Relaxed structures from a DFT study of an O vacancy near the interface of amorphous HfO2 on monolayer MoS2

They can include metastable forms and reference structures, such as a clean host or a free molecule. Learned potentials proposed many of the starting structures, and made any amorphous part.

A periodic cell (H16Hf92Mo32O191S64), relaxed in HSE06+D3(BJ):
395
Lattice="12.6898 10.9897 0 -12.6898 10.9897 0 0 0 19.6023" pbc="T T T"
S -5.038 6.869 1.529
S -1.844 6.855 1.52
S 1.327 6.864 1.542
S 7.653 6.877 1.53
S -3.438 9.64 1.543
S -0.246 9.627 1.515
S 2.917 9.633 1.547
S -5.041 12.368 1.531
S -6.627 15.11 1.541
S -3.427 15.105 1.543
S -0.253 15.106 1.55
S -1.844 17.853 1.523
S 1.329 17.859 1.546
S -0.249 20.623 1.532
S 1.318 1.375 1.567
S -3.427 4.11 1.556
S -0.257 4.11 1.56
S 2.896 4.115 1.576
S 4.47 6.888 1.571
S -9.777 9.633 1.552
S -6.629 9.627 1.559
S 6.068 9.633 1.569
S 9.253 9.649 1.563
S -8.216 12.369 1.557
S -1.844 12.377 1.559
S 1.324 12.367 1.555
S 4.481 12.372 1.563
S 7.655 12.368 1.551
S 10.846 12.376 1.584
S 2.901 15.109 1.58
S 6.066 15.109 1.551
S 4.468 17.877 1.576
Mo -1.835 8.697 3.041
Mo -0.262 0.451 3.103
Mo -1.846 3.219 3.112
Mo 1.318 3.201 3.116
Mo -6.616 5.96 3.08
Mo -3.445 5.96 3.062
Mo -0.261 5.954 3.078
Mo 2.904 5.955 3.098
Mo 6.075 5.958 3.074
Mo -8.201 8.713 3.102
Mo -5.037 8.7 3.063
Mo 1.326 8.7 3.067
Mo 4.489 8.712 3.1
Mo 7.654 8.701 3.076
Mo -0.263 11.439 3.081
Mo -9.791 11.453 3.106
Mo -6.619 11.454 3.087
Mo -3.451 11.462 3.072
Mo 2.898 11.454 3.101
Mo 6.071 11.457 3.1
Mo 9.241 11.464 3.099
Mo -8.198 14.197 3.096
Mo -5.03 14.202 3.066
Mo -1.846 14.208 3.094
Mo 1.316 14.191 3.109
Mo 4.492 14.199 3.104
Mo 7.66 14.203 3.082
Mo -3.445 16.948 3.059
Mo -0.261 16.944 3.075
Mo 2.903 16.946 3.104
Mo -1.836 19.688 3.055
Mo 1.325 19.691 3.076
S 1.307 1.362 4.64
S -3.45 4.146 4.622
S -0.261 4.146 4.641
S 2.919 4.126 4.645
S -5.025 6.88 4.605
S -1.864 6.878 4.585
S 1.321 6.877 4.621
S 4.501 6.872 4.625
S 7.665 6.871 4.605
S -9.793 9.614 4.634
S -6.602 9.621 4.631
S -3.432 9.596 4.56
S -0.258 9.593 4.586
S 2.894 9.614 4.629
S 6.083 9.618 4.638
S 9.257 9.591 4.579
S 1.297 12.348 4.626
S -8.196 12.366 4.637
S -5.035 12.378 4.614
S -1.87 12.358 4.616
S 4.485 12.367 4.642
S 7.65 12.381 4.634
S 10.827 12.365 4.647
S -6.602 15.122 4.612
S -3.449 15.127 4.61
S -0.267 15.131 4.629
S 2.913 15.115 4.647
S 6.084 15.127 4.622
S -1.865 17.859 4.588
S 1.318 17.864 4.626
S 4.5 17.865 4.631
S -0.257 20.581 4.603
H -3.692 10.117 6.662
H 9.08 10.11 6.684
H -1.396 7.346 6.978
H -1.412 18.361 6.978
H -3.564 3.377 7.128
H -3.657 14.383 7.14
O -10.161 12.915 7.204
O 2.442 12.945 7.185
O -0.784 10.617 7.275
O 11.965 10.651 7.337
O -3.54 10.782 7.337
O -0.617 13.529 7.319
O -0.527 7.445 7.374
O 9.209 10.77 7.369
H -6.353 16.391 7.44
H 6.318 16.402 7.448
O -0.541 18.451 7.373
O -0.508 2.503 7.496
Hf -1.946 12.145 7.534
O 1.651 4.684 7.642
O -5.962 6.284 7.557
O 6.717 6.286 7.556
O 3.637 6.631 7.587
Hf 10.779 12.178 7.588
O 1.58 15.712 7.596
O 3.633 17.602 7.595
O -8.334 9.692 7.651
O 4.29 9.767 7.823
O -7.333 14.86 7.766
O 5.324 14.853 7.757
O -3.728 13.801 7.909
O 9.065 13.785 7.898
O -10.768 9.696 7.975
O 1.89 9.726 7.974
Hf -9.535 11.345 8.225
O -7.526 12.05 8.233
O 5.137 12.05 8.25
Hf 3.592 15.724 8.213
Hf 3.654 4.762 8.261
O -1.653 4.968 8.334
Hf 3.068 11.458 8.308
Hf 1.053 13.802 8.316
Hf 1.212 2.775 8.405
Hf -0.053 9.23 8.417
O -1.64 15.938 8.371
Hf -0.023 20.213 8.434
O -5.177 8.999 8.474
O 7.559 8.981 8.472
Hf 0.132 5.748 8.568
Hf 3.245 8.194 8.644
Hf 0.119 16.779 8.567
Hf -9.387 8.197 8.671
Hf -6.09 13.557 8.658
Hf 6.541 13.554 8.659
Hf 5.963 10.201 8.835
Hf -6.794 10.223 8.866
O 1.304 7.454 9.068
O 1.311 18.457 9.075
Hf -5.502 7.095 9.242
O -5.205 11.675 9.237
O 7.477 11.662 9.235
Hf 7.205 7.052 9.254
O 1.037 12.074 9.294
O -3.606 6.397 9.409
O -2.01 8.836 9.382
Hf -3.63 10.067 9.388
Hf 9.098 10.051 9.405
O -2.232 11.695 9.428
O -11.246 12.023 9.439
O -3.585 17.392 9.417
O -1.992 19.816 9.406
O 10.48 11.683 9.474
O 2.99 14.155 9.509
O 7.492 15.284 9.538
O 3.058 3.238 9.574
Hf -3.078 4.393 9.576
O -7.424 8.008 9.605
O 5.293 8.067 9.57
O -5.215 15.352 9.558
Hf -3.087 15.366 9.609
O 0.633 4.203 9.953
O 0.683 15.22 9.966
O 3.67 5.601 10.138
O 3.625 16.535 10.088
O 3.149 11.133 10.311
O -0.512 6.505 10.409
O 0.448 9.647 10.364
O -0.522 17.503 10.42
O 0.458 20.653 10.381
O -6.739 13.508 10.518
O 5.907 13.515 10.525
O -1.596 3.177 10.592
O -1.556 14.177 10.57
O 3.06 8.278 10.777
O -4.238 8.527 10.82
O 8.443 8.526 10.842
O -6.665 10.419 10.849
O 5.783 10.543 10.767
O 3.064 19.162 10.83
Hf -2.489 7.34 10.903
Hf -2.486 18.325 10.932
O -6.161 6.185 11.039
O -4.122 13.639 11.018
O 6.498 6.214 11.067
O 8.517 13.606 11.065
Hf 0.881 7.864 11.18
Hf 1.149 11.469 11.183
Hf 0.897 18.837 11.175
Hf 4.623 6.956 11.312
O -3.806 10.928 11.298
O 8.837 10.921 11.309
Hf -11.604 11.467 11.293
Hf -2.382 12.55 11.306
Hf 10.248 12.559 11.335
Hf 2.799 14.992 11.337
Hf 2.886 4.033 11.415
O -2.445 5.329 11.364
Hf 7.053 12.043 11.439
Hf -5.584 12.052 11.444
O -2.447 16.313 11.384
Hf 4.616 17.783 11.353
Hf -5.862 15.142 11.546
Hf 6.833 15.139 11.529
Hf -0.515 4.666 11.63
Hf -0.514 15.662 11.632
Hf -8.529 10.042 11.66
Hf 4.025 10.174 11.846
O 1.48 16.528 11.945
O 1.479 5.504 11.951
O 1.778 2.296 12.079
O -1.05 8.211 12.099
O 1.753 13.28 12.06
O -1.053 19.215 12.11
O -0.687 0.748 12.208
O 4.85 4.299 12.237
O -0.655 11.735 12.184
O 4.828 15.421 12.173
O -7.416 8.505 12.437
O -10.454 10.307 12.385
O 5.233 8.595 12.484
O 2.086 10.263 12.506
Hf -4.433 9.311 12.729
Hf 8.256 9.303 12.756
O -7.996 11.549 12.822
O -4.522 4.689 13.028
O -3.424 7.404 12.972
O 1.507 7.906 13.042
O 4.582 11.62 12.998
O 6.81 13.45 13.041
O -5.85 13.458 13.029
O -4.515 15.683 13.031
O -3.415 18.397 12.988
O 1.505 18.93 13.034
O 3.757 6.558 13.159
O -5.439 10.936 13.245
O 7.148 10.897 13.198
O 3.746 17.56 13.237
O -2.874 12.701 13.284
O 9.802 12.689 13.318
O -0.38 3.594 13.361
O -0.377 14.588 13.352
O -2.724 9.823 13.485
O 9.954 9.832 13.515
O 2.754 4.059 13.642
O 2.755 15.032 13.599
O -0.492 6.164 13.678
O -0.49 17.158 13.662
Hf 1.767 6.095 13.993
Hf -1.644 7.961 14.028
Hf 1.766 17.088 13.994
Hf -1.622 18.951 14.042
Hf 1.316 2.623 14.127
Hf -1.516 11.349 14.119
Hf 1.323 13.596 14.119
O -6.673 5.987 14.195
O 6.022 5.975 14.191
Hf 11.162 11.348 14.161
Hf -7.627 7.807 14.33
Hf 5.029 7.77 14.335
Hf -4.157 14.018 14.266
Hf 8.529 14.03 14.275
Hf 1.641 20.472 14.349
Hf 4.621 4.502 14.408
Hf -4.629 6.304 14.386
O -5.487 8.337 14.385
O 7.19 8.332 14.392
Hf 1.599 9.467 14.386
Hf -6.821 11.884 14.375
Hf 5.887 11.908 14.44
Hf 4.598 15.516 14.402
Hf -4.627 17.29 14.394
O -0.436 9.6 14.515
O -0.409 20.603 14.495
O -10.985 11.548 14.607
O 1.71 11.541 14.664
O -9.124 9.11 14.833
O 3.553 9.104 14.838
O -2.68 6.213 15.129
O -7.939 13.498 15.065
O 4.773 13.536 15.093
O -2.679 17.198 15.132
Hf -1.124 4.804 15.192
Hf -1.123 15.787 15.169
O -0.244 1.756 15.335
O 0.932 4.566 15.321
O -0.243 12.76 15.321
O 0.931 15.552 15.3
O -2.501 3.292 15.448
O 1.334 7.548 15.385
O -2.501 14.28 15.44
O 1.361 18.554 15.365
O -4.856 4.559 15.505
O 3.417 5.824 15.473
O -5.197 12.806 15.507
O 7.522 12.798 15.525
O -4.852 15.545 15.506
O 3.369 16.742 15.511
O -6.987 10.295 15.602
O 5.703 10.313 15.648
O -2.505 11.542 15.791
O 10.172 11.538 15.824
O -2.726 8.733 15.869
O 9.988 8.735 15.883
O 2.256 2.6 16.081
O 2.268 13.601 16.083
O -7.448 7.818 16.365
O 5.237 7.819 16.366
O -0.684 17.53 16.431
O -0.7 6.512 16.483
O -4.839 6.965 16.473
O 7.852 6.968 16.479
Hf -5.619 8.929 16.57
Hf 7.056 8.924 16.578
O -11.038 9.694 16.606
O 1.644 9.69 16.642
O -7.401 15.495 16.56
O 5.291 15.519 16.583
Hf -11.407 11.721 16.683
Hf 1.288 11.727 16.701
Hf -8.799 9.519 16.837
Hf 3.883 9.523 16.844
Hf -1.459 2.088 17.032
Hf -1.459 13.089 17.01
Hf -8.449 13.46 17.049
Hf -2.51 7.144 17.111
O -4.61 10.547 17.141
Hf 4.238 13.478 17.065
O -0.85 15.077 17.141
Hf -2.493 18.122 17.11
O -0.848 4.065 17.16
O 8.08 10.529 17.174
Hf 0.838 18.726 17.238
Hf 1.229 3.984 17.285
Hf -5.484 5.09 17.318
Hf 0.828 7.729 17.256
Hf -2.422 10.209 17.335
O -9.348 11.534 17.255
O 3.345 11.54 17.274
Hf 1.23 14.988 17.27
Hf -5.484 16.074 17.314
Hf 3.797 5.989 17.436
Hf 10.271 10.193 17.366
O -0.615 11.138 17.391
O 12.079 11.121 17.394
Hf -4.945 12.563 17.465
Hf 7.754 12.557 17.491
Hf 3.8 16.974 17.45
O 3.055 7.918 17.794
O 3.056 18.914 17.79
O 1.643 5.918 17.854
O -1.064 8.487 17.925
O -6.891 12.564 17.878
O 5.805 12.579 17.881
O 1.633 16.918 17.855
O -1.043 19.459 17.938
O 0.566 2.204 17.995
O 3.256 3.992 18.021
O 0.558 13.219 17.988
O 3.25 14.989 18.044
O -7.046 9.516 18.11
O 5.636 9.481 18.133
O -4.881 14.439 18.127
O 7.829 14.439 18.121
O -3.52 5.681 18.219
O -2.946 12.288 18.16
O 9.752 12.274 18.192
O -3.514 16.656 18.206
O -3.702 8.548 18.253
O 9.023 8.53 18.277
H -6.874 10.409 18.437
O -7.019 6.079 18.519
O 5.661 6.071 18.505
H 5.819 10.359 18.487
H -3.146 4.899 18.63
H -3.144 15.872 18.618
H -6.856 6.83 19.092
H 5.822 6.832 19.066
H -3.807 8.435 19.198
H 8.929 8.395 19.22
